Relaxed structures from a DFT study of Al on Fe's site in Fe (Im-3m)

They can include metastable forms and reference structures, such as a clean host or a free molecule. Learned potentials proposed many of the starting structures, and made any amorphous part.

A periodic cell (AlFe127, net moment 283.3 μB), relaxed in RPBE:
128
Lattice="0 11.4422 0 11.4422 0 0 0 0 -11.4422" pbc="T T T"
Fe 0 0 -11.417
Fe 5.721 5.721 -11.439
Fe 4.291 1.429 -10.011
Fe 7.152 1.429 -10.011
Fe 1.454 1.454 -10.035
Fe 9.989 1.454 -10.035
Fe 1.429 4.291 -10.011
Fe 4.293 4.293 -10.013
Fe 7.15 4.293 -10.013
Fe 10.013 4.291 -10.011
Fe 4.293 7.15 -10.013
Fe 7.15 7.15 -10.013
Fe 1.429 7.152 -10.011
Fe 10.013 7.152 -10.011
Fe 1.454 9.989 -10.035
Fe 4.291 10.013 -10.011
Fe 7.152 10.013 -10.011
Fe 9.989 9.989 -10.035
Al 0 0 -8.582
Fe 2.835 0 -8.582
Fe 5.721 0 -8.582
Fe 8.607 0 -8.582
Fe 0 2.835 -8.582
Fe 2.866 2.866 -8.582
Fe 5.721 2.862 -8.582
Fe 8.577 2.866 -8.582
Fe 0 5.721 -8.582
Fe 2.862 5.721 -8.582
Fe 5.721 5.721 -8.582
Fe 8.58 5.721 -8.582
Fe 0 8.607 -8.582
Fe 2.866 8.577 -8.582
Fe 5.721 8.58 -8.582
Fe 8.577 8.577 -8.582
Fe 4.291 1.429 -7.153
Fe 7.152 1.429 -7.153
Fe 1.429 4.291 -7.153
Fe 4.293 4.293 -7.15
Fe 7.15 4.293 -7.15
Fe 10.013 4.291 -7.153
Fe 4.293 7.15 -7.15
Fe 7.15 7.15 -7.15
Fe 1.429 7.152 -7.153
Fe 10.013 7.152 -7.153
Fe 4.291 10.013 -7.153
Fe 7.152 10.013 -7.153
Fe 1.454 1.454 -7.128
Fe 9.989 1.454 -7.128
Fe 1.454 9.989 -7.128
Fe 9.989 9.989 -7.128
Fe 0 0 -5.747
Fe 2.866 0 -5.716
Fe 5.721 0 -5.719
Fe 8.577 0 -5.716
Fe 0 2.866 -5.716
Fe 2.871 2.871 -5.711
Fe 5.721 2.865 -5.717
Fe 8.571 2.871 -5.711
Fe 0 5.721 -5.719
Fe 2.865 5.721 -5.717
Fe 5.721 5.721 -5.724
Fe 8.577 5.721 -5.717
Fe 0 8.577 -5.716
Fe 2.871 8.571 -5.711
Fe 5.721 8.577 -5.717
Fe 8.571 8.571 -5.711
Fe 1.429 1.429 -4.291
Fe 4.293 1.431 -4.289
Fe 7.15 1.431 -4.289
Fe 10.013 1.429 -4.291
Fe 1.431 4.293 -4.289
Fe 4.297 4.297 -4.285
Fe 7.146 4.297 -4.285
Fe 10.011 4.293 -4.289
Fe 1.431 7.15 -4.289
Fe 4.297 7.146 -4.285
Fe 7.146 7.146 -4.285
Fe 10.011 7.15 -4.289
Fe 1.429 10.013 -4.291
Fe 4.293 10.011 -4.289
Fe 7.15 10.011 -4.289
Fe 10.013 10.013 -4.291
Fe 0 0 -2.861
Fe 2.862 0 -2.861
Fe 5.721 0 -2.861
Fe 8.58 0 -2.861
Fe 0 2.862 -2.861
Fe 2.865 2.865 -2.861
Fe 5.721 2.858 -2.861
Fe 8.577 2.865 -2.861
Fe 0 5.721 -2.861
Fe 2.858 5.721 -2.861
Fe 5.721 5.721 -2.861
Fe 8.585 5.721 -2.861
Fe 0 8.58 -2.861
Fe 2.865 8.577 -2.861
Fe 5.721 8.585 -2.861
Fe 8.577 8.577 -2.861
Fe 1.429 1.429 -1.43
Fe 4.293 1.431 -1.432
Fe 7.15 1.431 -1.432
Fe 10.013 1.429 -1.43
Fe 1.431 4.293 -1.432
Fe 4.297 4.297 -1.436
Fe 7.146 4.297 -1.436
Fe 10.011 4.293 -1.432
Fe 1.431 7.15 -1.432
Fe 4.297 7.146 -1.436
Fe 7.146 7.146 -1.436
Fe 10.011 7.15 -1.432
Fe 1.429 10.013 -1.43
Fe 4.293 10.011 -1.432
Fe 7.15 10.011 -1.432
Fe 10.013 10.013 -1.43
Fe 2.866 0 -0.005
Fe 5.721 0 -0.002
Fe 8.577 0 -0.005
Fe 0 2.866 -0.005
Fe 2.871 2.871 -0.01
Fe 5.721 2.865 -0.004
Fe 8.571 2.871 -0.01
Fe 0 5.721 -0.002
Fe 2.865 5.721 -0.004
Fe 8.577 5.721 -0.004
Fe 0 8.577 -0.005
Fe 2.871 8.571 -0.01
Fe 5.721 8.577 -0.004
Fe 8.571 8.571 -0.01

A periodic cell (AlFe127, net moment 264.6 μB), relaxed in PBEsol:
128
Lattice="0 11.1466 0 11.1466 0 0 0 0 -11.1466" pbc="T T T"
Fe 0 0 -11.121
Fe 1.421 1.421 -9.781
Fe 4.182 1.394 -9.754
Fe 6.965 1.394 -9.754
Fe 9.726 1.421 -9.781
Fe 1.394 4.182 -9.754
Fe 4.181 4.181 -9.754
Fe 6.965 4.181 -9.754
Fe 9.753 4.182 -9.754
Fe 1.394 6.965 -9.754
Fe 4.181 6.965 -9.754
Fe 6.965 6.965 -9.754
Fe 9.753 6.965 -9.754
Fe 1.421 9.726 -9.781
Fe 9.726 9.726 -9.781
Fe 4.182 9.753 -9.754
Fe 6.965 9.753 -9.754
Al 0 0 -8.36
Fe 2.761 0 -8.36
Fe 5.573 0 -8.36
Fe 8.385 0 -8.36
Fe 0 2.761 -8.36
Fe 2.792 2.792 -8.36
Fe 5.573 2.787 -8.36
Fe 8.355 2.792 -8.36
Fe 0 5.573 -8.36
Fe 2.787 5.573 -8.36
Fe 5.573 5.573 -8.36
Fe 8.36 5.573 -8.36
Fe 0 8.385 -8.36
Fe 2.792 8.355 -8.36
Fe 5.573 8.36 -8.36
Fe 8.355 8.355 -8.36
Fe 4.182 1.394 -6.966
Fe 6.965 1.394 -6.966
Fe 1.394 4.182 -6.966
Fe 4.181 4.181 -6.966
Fe 6.965 4.181 -6.966
Fe 9.753 4.182 -6.966
Fe 1.394 6.965 -6.966
Fe 4.181 6.965 -6.966
Fe 6.965 6.965 -6.966
Fe 9.753 6.965 -6.966
Fe 4.182 9.753 -6.966
Fe 6.965 9.753 -6.966
Fe 1.421 1.421 -6.939
Fe 9.726 1.421 -6.939
Fe 1.421 9.726 -6.939
Fe 9.726 9.726 -6.939
Fe 0 0 -5.599
Fe 2.792 0 -5.568
Fe 5.573 0 -5.573
Fe 8.355 0 -5.568
Fe 0 2.792 -5.568
Fe 2.793 2.793 -5.567
Fe 5.573 2.787 -5.573
Fe 8.353 2.793 -5.567
Fe 0 5.573 -5.573
Fe 2.787 5.573 -5.573
Fe 5.573 5.573 -5.571
Fe 8.359 5.573 -5.573
Fe 0 8.355 -5.568
Fe 2.793 8.353 -5.567
Fe 5.573 8.359 -5.573
Fe 8.353 8.353 -5.567
Fe 1.394 1.394 -4.178
Fe 4.181 1.394 -4.179
Fe 6.965 1.394 -4.179
Fe 9.753 1.394 -4.178
Fe 1.394 4.181 -4.179
Fe 4.183 4.183 -4.177
Fe 6.963 4.183 -4.177
Fe 9.752 4.181 -4.179
Fe 1.394 6.965 -4.179
Fe 4.183 6.963 -4.177
Fe 6.963 6.963 -4.177
Fe 9.752 6.965 -4.179
Fe 1.394 9.753 -4.178
Fe 4.181 9.752 -4.179
Fe 6.965 9.752 -4.179
Fe 9.753 9.753 -4.178
Fe 0 0 -2.787
Fe 2.787 0 -2.787
Fe 5.573 0 -2.787
Fe 8.36 0 -2.787
Fe 0 2.787 -2.787
Fe 2.787 2.787 -2.787
Fe 5.573 2.789 -2.787
Fe 8.359 2.787 -2.787
Fe 0 5.573 -2.787
Fe 2.789 5.573 -2.787
Fe 5.573 5.573 -2.787
Fe 8.358 5.573 -2.787
Fe 0 8.36 -2.787
Fe 2.787 8.359 -2.787
Fe 5.573 8.358 -2.787
Fe 8.359 8.359 -2.787
Fe 1.394 1.394 -1.395
Fe 4.181 1.394 -1.395
Fe 6.965 1.394 -1.395
Fe 9.753 1.394 -1.395
Fe 1.394 4.181 -1.395
Fe 4.183 4.183 -1.396
Fe 6.963 4.183 -1.396
Fe 9.752 4.181 -1.395
Fe 1.394 6.965 -1.395
Fe 4.183 6.963 -1.396
Fe 6.963 6.963 -1.396
Fe 9.752 6.965 -1.395
Fe 1.394 9.753 -1.395
Fe 4.181 9.752 -1.395
Fe 6.965 9.752 -1.395
Fe 9.753 9.753 -1.395
Fe 2.792 0 -0.005
Fe 5.573 0 0
Fe 8.355 0 -0.005
Fe 0 2.792 -0.005
Fe 2.793 2.793 -0.007
Fe 5.573 2.787 -0.001
Fe 8.353 2.793 -0.007
Fe 0 5.573 0
Fe 2.787 5.573 -0.001
Fe 5.573 5.573 -0.002
Fe 8.359 5.573 -0.001
Fe 0 8.355 -0.005
Fe 2.793 8.353 -0.007
Fe 5.573 8.359 -0.001
Fe 8.353 8.353 -0.007
